Relaxed structures: R-3m Bi2Te3(0001) on C2/c BiVO4(010)

5 cells of Bi2Te3(0001) on 3 of BiVO4(010), with [10-10] along [102]; the film is strained by −1.2% and −4.9% in the plane and +3.7% along its normal. The learned potential PET-MAD placed the film on the substrate, for up to three pairs of terminations. DFT then relaxed up to 6 Å on each side of the interface, with the rest of the substrate held and the rest of the film rigid, and the same atoms of each slab alone.

The interface (54 Bi, 96 O, 45 Te and 24 V atoms), relaxed in r2SCAN+rVV10:
219
Lattice="5.112 5.1177 0 -10.2192 5.1177 0 0 0 69.12" pbc="T T F"
O -4.593 3.979 7.44
O 0.517 3.979 7.44
O -8.202 6.263 7.435
O -3.092 6.263 7.435
O 2.019 6.263 7.435
O -4.592 9.097 7.44
Bi -1.269 2.562 8.411
V -8.943 5.119 8.377
V -3.833 5.119 8.377
V 1.277 5.119 8.377
Bi -6.378 7.68 8.411
Bi -1.268 7.68 8.411
O -0.035 0.831 9.283
O -7.614 4.291 9.264
O -2.504 4.291 9.264
O 2.606 4.291 9.264
O -5.144 5.949 9.283
O -0.033 5.949 9.283
O -2.525 1.801 10.223
O -5.131 3.322 10.216
O -0.02 3.321 10.216
O -7.634 6.919 10.223
O -2.524 6.919 10.223
O -5.129 8.439 10.216
V -3.831 2.558 11.118
V 1.279 2.558 11.118
Bi -6.384 5.117 11.12
Bi -1.274 5.117 11.12
Bi 3.837 5.117 11.12
V -3.83 7.675 11.118
O 0.594 1.327 12.064
O -3.151 3.794 12.058
O 1.96 3.794 12.058
O -4.515 6.445 12.064
O 0.595 6.445 12.064
O -3.149 8.912 12.058
O -1.99 1.288 13.166
O -5.674 3.829 13.166
O -0.564 3.829 13.166
O -7.099 6.406 13.166
O -1.988 6.406 13.166
O -5.672 8.947 13.166
V -1.277 2.559 14.088
Bi -8.942 5.118 14.083
Bi -3.831 5.118 14.083
Bi 1.279 5.118 14.083
V -6.386 7.677 14.088
V -1.275 7.677 14.088
O 0 1.835 15.004
O -2.554 3.282 15.004
O 2.557 3.282 15.004
O -5.109 6.953 15.004
O 0.002 6.953 15.004
O -2.552 8.4 15.004
O -5.109 4.394 16.043
O 0.001 4.394 16.043
O -7.663 5.841 16.043
O -2.553 5.841 16.043
O 2.557 5.841 16.043
O -5.108 9.512 16.043
Bi -3.832 2.559 16.963
Bi 1.278 2.559 16.963
V -6.386 5.118 16.959
V -1.276 5.118 16.959
V 3.834 5.118 16.959
Bi -3.83 7.677 16.963
O -0.564 1.271 17.88
O -7.1 3.847 17.88
O -1.989 3.847 17.88
O 3.121 3.847 17.88
O -5.673 6.388 17.88
O -0.563 6.388 17.88
O -4.544 3.847 18.948
O 0.566 3.847 18.948
O -8.228 6.388 18.948
O -3.118 6.388 18.948
O 1.992 6.388 18.948
O -4.543 8.965 18.948
Bi -1.277 2.559 19.865
V -8.942 5.118 19.87
V -3.831 5.118 19.87
V 1.279 5.118 19.87
Bi -6.386 7.677 19.865
Bi -1.275 7.677 19.865
O 0.001 0.724 20.786
O -7.665 4.394 20.786
O -2.554 4.394 20.786
O 2.556 4.394 20.786
O -5.108 5.841 20.786
O 0.002 5.841 20.786
O -2.555 1.835 21.825
O -5.109 3.282 21.825
O 0.001 3.282 21.825
O -7.664 6.953 21.825
O -2.553 6.953 21.825
O -5.107 8.4 21.825
V -3.832 2.559 22.741
V 1.278 2.559 22.741
Bi -6.386 5.118 22.746
Bi -1.276 5.118 22.746
Bi 3.834 5.118 22.746
V -3.83 7.676 22.741
O 0.565 1.288 23.663
O -3.119 3.83 23.663
O 1.992 3.83 23.663
O -4.543 6.406 23.663
O 0.567 6.406 23.663
O -3.117 8.947 23.663
O -1.953 1.331 24.783
O -5.714 3.785 24.783
O -0.593 3.792 24.78
O -7.081 6.44 24.757
O -1.965 6.441 24.77
O -5.692 8.915 24.758
V -1.272 2.563 25.731
Bi -8.938 5.12 25.687
Bi -3.843 5.123 25.713
Bi 1.294 5.119 25.721
V -6.384 7.677 25.699
V -1.279 7.666 25.725
O 0.037 1.796 26.62
O -2.584 3.323 26.626
O 2.556 3.33 26.61
O -5.102 6.912 26.604
O 0.035 6.922 26.618
O -2.577 8.449 26.622
O 0.046 4.283 27.542
O -2.579 5.968 27.51
O -5.055 4.307 27.598
O 2.533 5.948 27.571
O -7.725 5.953 27.553
O -5.025 9.41 27.562
Bi 1.284 2.543 28.443
Bi -3.815 2.575 28.442
V -1.282 5.12 28.401
V 3.884 5.144 28.442
Bi -3.807 7.708 28.44
V -6.427 5.103 28.451
O -2.058 3.983 29.35
O -0.449 1.199 29.358
O -7.22 3.927 29.357
O 3.181 4.027 29.425
O -5.751 6.222 29.444
O -0.554 6.253 29.368
Te 1.781 1.993 32.075
Te -5.296 4.008 32.097
Te 2.781 6.127 32.1
Te -4.327 8.12 32.08
Te -1.245 5.073 32.186
Bi 3.512 3.736 33.834
Bi -7.699 4.729 33.834
Bi -0.572 2.7 33.883
Bi -3.62 5.753 33.895
Bi 0.473 6.801 33.907
Te 0.175 0.327 35.957
Te -2.887 3.443 35.994
Te 1.203 4.435 35.975
Te -5.989 6.506 35.96
Te -1.893 7.543 35.982
Bi 1.913 2.11 38.071
Bi -5.241 4.157 38.071
Bi -1.152 5.181 38.071
Bi 2.937 6.205 38.071
Bi -4.217 8.252 38.071
Te -0.46 2.807 39.861
Te 3.629 3.83 39.861
Te -7.614 4.854 39.861
Te -3.525 5.878 39.861
Te 0.563 6.901 39.861
Te 0.169 0.362 42.98
Te -2.896 3.433 42.98
Te 1.192 4.457 42.98
Te -5.961 6.504 42.98
Te -1.873 7.527 42.98
Bi 1.891 2.084 44.766
Bi -5.263 4.131 44.766
Bi -1.175 5.154 44.766
Bi 2.914 6.178 44.766
Bi -4.24 8.225 44.766
Te -0.485 2.778 46.876
Te 3.604 3.802 46.876
Te -7.639 4.825 46.876
Te -3.55 5.849 46.876
Te 0.539 6.872 46.876
Bi 0.209 0.405 48.986
Bi -2.856 3.475 48.986
Bi 1.233 4.499 48.986
Bi -5.921 6.546 48.986
Bi -1.833 7.569 48.986
Te -2.164 1.101 50.776
Te 1.925 2.125 50.776
Te -5.229 4.172 50.776
Te -1.141 5.195 50.776
Te -4.206 8.266 50.776
Te -0.511 2.751 53.894
Te 3.577 3.774 53.894
Te -7.665 4.798 53.894
Te -3.577 5.821 53.894
Te 0.512 6.845 53.894
Bi 0.187 0.378 55.68
Bi -2.879 3.449 55.68
Bi 1.21 4.472 55.68
Bi -5.944 6.519 55.68
Bi -1.855 7.543 55.68
Te -2.168 1.095 57.779
Te 1.921 2.118 57.779
Te -5.233 4.165 57.779
Te -1.145 5.189 57.779
Te -4.21 8.259 57.779
Bi -0.431 2.833 59.899
Bi 3.658 3.857 59.899
Bi -7.585 4.88 59.899
Bi -3.496 5.904 59.899
Bi 0.593 6.927 59.899
Te 0.271 0.471 61.676
Te -2.794 3.541 61.676
Te 1.294 4.565 61.676
Te -5.859 6.612 61.676
Te -1.771 7.636 61.676

The strained slab of R-3m Bi2Te3(0001) alone (30 Bi and 45 Te atoms), relaxed in r2SCAN+rVV10:
75
Lattice="5.112 5.1177 0 -10.2192 5.1177 0 0 0 43.2" pbc="T T F"
Te 1.819 2.007 6.801
Te -5.335 4.054 6.801
Te -1.246 5.078 6.801
Te 2.842 6.101 6.801
Te -4.312 8.148 6.801
Bi -0.541 2.716 8.575
Bi 3.548 3.739 8.575
Bi -7.695 4.763 8.575
Bi -3.606 5.786 8.575
Bi 0.483 6.81 8.575
Te 0.166 0.358 10.695
Te -2.899 3.429 10.695
Te 1.19 4.452 10.695
Te -5.964 6.5 10.695
Te -1.875 7.523 10.695
Bi 1.902 2.095 12.794
Bi -5.252 4.143 12.794
Bi -1.163 5.166 12.794
Bi 2.926 6.189 12.794
Bi -4.228 8.237 12.794
Te -0.471 2.792 14.585
Te 3.618 3.816 14.585
Te -7.625 4.839 14.585
Te -3.536 5.863 14.585
Te 0.552 6.886 14.585
Te 0.158 0.347 17.703
Te -2.907 3.418 17.703
Te 1.182 4.442 17.703
Te -5.972 6.489 17.703
Te -1.884 7.512 17.703
Bi 1.88 2.069 19.489
Bi -5.274 4.116 19.489
Bi -1.186 5.139 19.489
Bi 2.903 6.163 19.489
Bi -4.251 8.21 19.489
Te -0.496 2.763 21.6
Te 3.593 3.787 21.6
Te -7.65 4.81 21.6
Te -3.561 5.834 21.6
Te 0.528 6.857 21.6
Bi 0.198 0.39 23.709
Bi -2.867 3.46 23.709
Bi 1.222 4.484 23.709
Bi -5.932 6.531 23.709
Bi -1.844 7.554 23.709
Te 1.914 2.11 25.499
Te -5.24 4.157 25.499
Te -1.152 5.18 25.499
Te 2.937 6.204 25.499
Te -4.217 8.251 25.499
Te -0.522 2.736 28.618
Te 3.566 3.759 28.618
Te -7.676 4.783 28.618
Te -3.588 5.806 28.618
Te 0.501 6.83 28.618
Bi 0.176 0.363 30.404
Bi -2.89 3.433 30.404
Bi 1.199 4.457 30.404
Bi -5.955 6.504 30.404
Bi -1.866 7.528 30.404
Te 1.91 2.103 32.502
Te -5.244 4.15 32.502
Te -1.155 5.174 32.502
Te 2.933 6.197 32.502
Te -4.221 8.244 32.502
Bi -0.442 2.818 34.622
Bi 3.647 3.842 34.622
Bi -7.596 4.865 34.622
Bi -3.507 5.889 34.622
Bi 0.582 6.912 34.622
Te 0.26 0.456 36.4
Te -2.805 3.526 36.4
Te 1.284 4.55 36.4
Te -5.87 6.597 36.4
Te -1.782 7.621 36.4

The interface (54 Bi, 96 O, 45 Te and 24 V atoms), relaxed in r2SCAN+rVV10:
219
Lattice="5.112 5.1177 0 -10.2192 5.1177 0 0 0 67.2" pbc="T T F"
O -2.704 1.825 6.524
O -7.813 6.943 6.524
O -2.702 6.943 6.524
O -4.987 3.328 6.553
O 0.123 3.328 6.553
O -4.986 8.445 6.553
V -3.836 2.559 7.479
V 1.275 2.559 7.479
Bi -6.378 5.098 7.511
Bi -1.267 5.098 7.511
Bi 3.843 5.098 7.511
V -3.834 7.677 7.479
O 0.452 1.229 8.365
O -3 3.873 8.377
O 2.111 3.873 8.377
O -4.657 6.346 8.365
O 0.453 6.346 8.365
O -2.998 8.99 8.377
O -2.035 1.259 9.322
O -5.629 3.86 9.323
O -0.518 3.86 9.323
O -7.144 6.377 9.322
O -2.034 6.377 9.322
O -5.627 8.977 9.323
V -1.28 2.558 10.222
Bi -8.939 5.119 10.225
Bi -3.829 5.119 10.225
Bi 1.282 5.119 10.225
V -6.389 7.675 10.222
V -1.278 7.675 10.222
O -0.042 1.871 11.162
O -2.513 3.245 11.167
O 2.597 3.245 11.167
O -5.151 6.989 11.162
O -0.04 6.989 11.162
O -2.512 8.363 11.167
O -5.109 4.394 12.253
O 0.001 4.394 12.253
O -7.663 5.841 12.253
O -2.553 5.841 12.253
O 2.557 5.841 12.253
O -5.108 9.512 12.253
Bi -3.832 2.559 13.175
Bi 1.278 2.559 13.175
V -6.386 5.118 13.169
V -1.276 5.118 13.169
V 3.834 5.118 13.169
Bi -3.83 7.677 13.175
O -0.564 1.271 14.091
O -7.1 3.847 14.091
O -1.989 3.847 14.091
O 3.121 3.847 14.091
O -5.673 6.388 14.091
O -0.563 6.388 14.091
O -4.544 3.847 15.159
O 0.566 3.847 15.159
O -8.228 6.388 15.159
O -3.118 6.388 15.159
O 1.992 6.388 15.159
O -4.543 8.965 15.159
Bi -1.277 2.559 16.076
V -8.942 5.118 16.081
V -3.831 5.118 16.081
V 1.279 5.118 16.081
Bi -6.386 7.677 16.076
Bi -1.275 7.677 16.076
O 0.001 0.724 16.997
O -7.665 4.394 16.997
O -2.554 4.394 16.997
O 2.556 4.394 16.997
O -5.108 5.841 16.997
O 0.002 5.841 16.997
O -2.555 1.835 18.036
O -5.109 3.282 18.036
O 0.001 3.282 18.036
O -7.664 6.953 18.036
O -2.553 6.953 18.036
O -5.107 8.4 18.036
V -3.832 2.559 18.952
V 1.278 2.559 18.952
Bi -6.386 5.118 18.957
Bi -1.276 5.118 18.957
Bi 3.834 5.118 18.957
V -3.83 7.676 18.952
O 0.565 1.288 19.873
O -3.119 3.83 19.873
O 1.992 3.83 19.873
O -4.543 6.406 19.873
O 0.567 6.406 19.873
O -3.117 8.947 19.873
O -1.99 1.288 20.941
O -5.674 3.829 20.941
O -0.564 3.829 20.941
O -7.099 6.406 20.941
O -1.988 6.406 20.941
O -5.672 8.947 20.941
V -1.277 2.559 21.863
Bi -8.942 5.118 21.858
Bi -3.831 5.118 21.858
Bi 1.279 5.118 21.858
V -6.386 7.677 21.863
V -1.275 7.677 21.863
O 0 1.835 22.779
O -2.554 3.282 22.779
O 2.557 3.282 22.779
O -5.109 6.953 22.779
O 0.002 6.953 22.779
O -2.552 8.4 22.779
O -5.152 4.43 23.884
O -0.039 4.426 23.875
O -7.618 5.805 23.864
O -2.512 5.81 23.866
O 2.602 5.804 23.873
O -5.156 9.551 23.878
Bi -3.832 2.556 24.815
Bi 1.279 2.555 24.79
V -6.393 5.115 24.821
V -1.281 5.114 24.812
V 3.827 5.112 24.826
Bi -3.824 7.677 24.799
O -0.518 1.303 25.724
O -7.137 3.812 25.713
O -2.036 3.823 25.713
O 3.067 3.807 25.712
O -5.612 6.415 25.724
O -0.518 6.408 25.724
O -8.08 6.399 26.624
O 2.111 6.414 26.645
O -4.638 3.757 26.692
O 0.455 3.755 26.675
O -3.006 6.442 26.65
O -4.675 8.907 26.657
Bi -1.247 2.532 27.538
V -8.947 5.114 27.519
V -3.835 5.121 27.54
V 1.267 5.113 27.533
Bi -6.37 7.622 27.526
Bi -1.265 7.624 27.553
O 0.144 0.822 28.444
O -7.846 4.359 28.492
O -2.682 4.447 28.506
O 2.389 4.397 28.508
O -5.009 5.88 28.465
O 0.097 5.879 28.456
Te -4.05 2.772 31.084
Te 0.035 3.761 31.087
Te -7.103 5.918 31.128
Te -3.007 6.91 31.084
Te 4.149 4.812 31.158
Bi -2.319 4.519 32.824
Bi 0.754 1.445 32.886
Bi -6.402 3.494 32.87
Bi 1.768 5.532 32.871
Bi -5.383 7.595 32.919
Te -1.617 2.174 34.963
Te 2.501 3.202 34.983
Te -4.646 5.232 34.999
Te -0.585 6.269 34.959
Te -3.615 9.341 35.005
Bi -3.934 2.902 37.074
Bi 0.155 3.926 37.074
Bi 4.243 4.95 37.074
Bi -6.999 5.973 37.074
Bi -2.911 6.997 37.074
Te 0.847 1.552 38.865
Te -6.307 3.599 38.865
Te -2.219 4.623 38.865
Te 1.87 5.646 38.865
Te -5.284 7.693 38.865
Te -1.589 2.178 41.983
Te 2.499 3.202 41.983
Te -4.655 5.249 41.983
Te -0.566 6.272 41.983
Te -3.631 9.343 41.983
Bi -3.957 2.876 43.77
Bi 0.132 3.9 43.77
Bi 4.221 4.923 43.77
Bi -7.022 5.947 43.77
Bi -2.933 6.97 43.77
Te 0.822 1.523 45.88
Te -6.332 3.57 45.88
Te -2.243 4.594 45.88
Te 1.845 5.617 45.88
Te -5.309 7.664 45.88
Bi -1.549 2.22 47.989
Bi 2.539 3.244 47.989
Bi -4.615 5.291 47.989
Bi -0.526 6.314 47.989
Bi -3.591 9.385 47.989
Te -3.923 2.917 49.779
Te 0.166 3.94 49.779
Te 4.255 4.964 49.779
Te -6.988 5.987 49.779
Te -2.899 7.011 49.779
Te 0.795 1.496 52.898
Te -6.359 3.543 52.898
Te -2.27 4.566 52.898
Te 1.819 5.59 52.898
Te -5.335 7.637 52.898
Bi -1.572 2.194 54.684
Bi 2.517 3.217 54.684
Bi -4.637 5.264 54.684
Bi -0.549 6.288 54.684
Bi -3.614 9.358 54.684
Te -3.926 2.91 56.782
Te 0.162 3.934 56.782
Te 4.251 4.957 56.782
Te -6.992 5.981 56.782
Te -2.903 7.004 56.782
Bi 0.876 1.578 58.903
Bi -6.278 3.625 58.903
Bi -2.189 4.649 58.903
Bi 1.899 5.673 58.903
Bi -5.254 7.72 58.903
Te -1.487 2.287 60.68
Te 2.601 3.31 60.68
Te -8.641 4.334 60.68
Te -4.553 5.357 60.68
Te -0.464 6.381 60.68
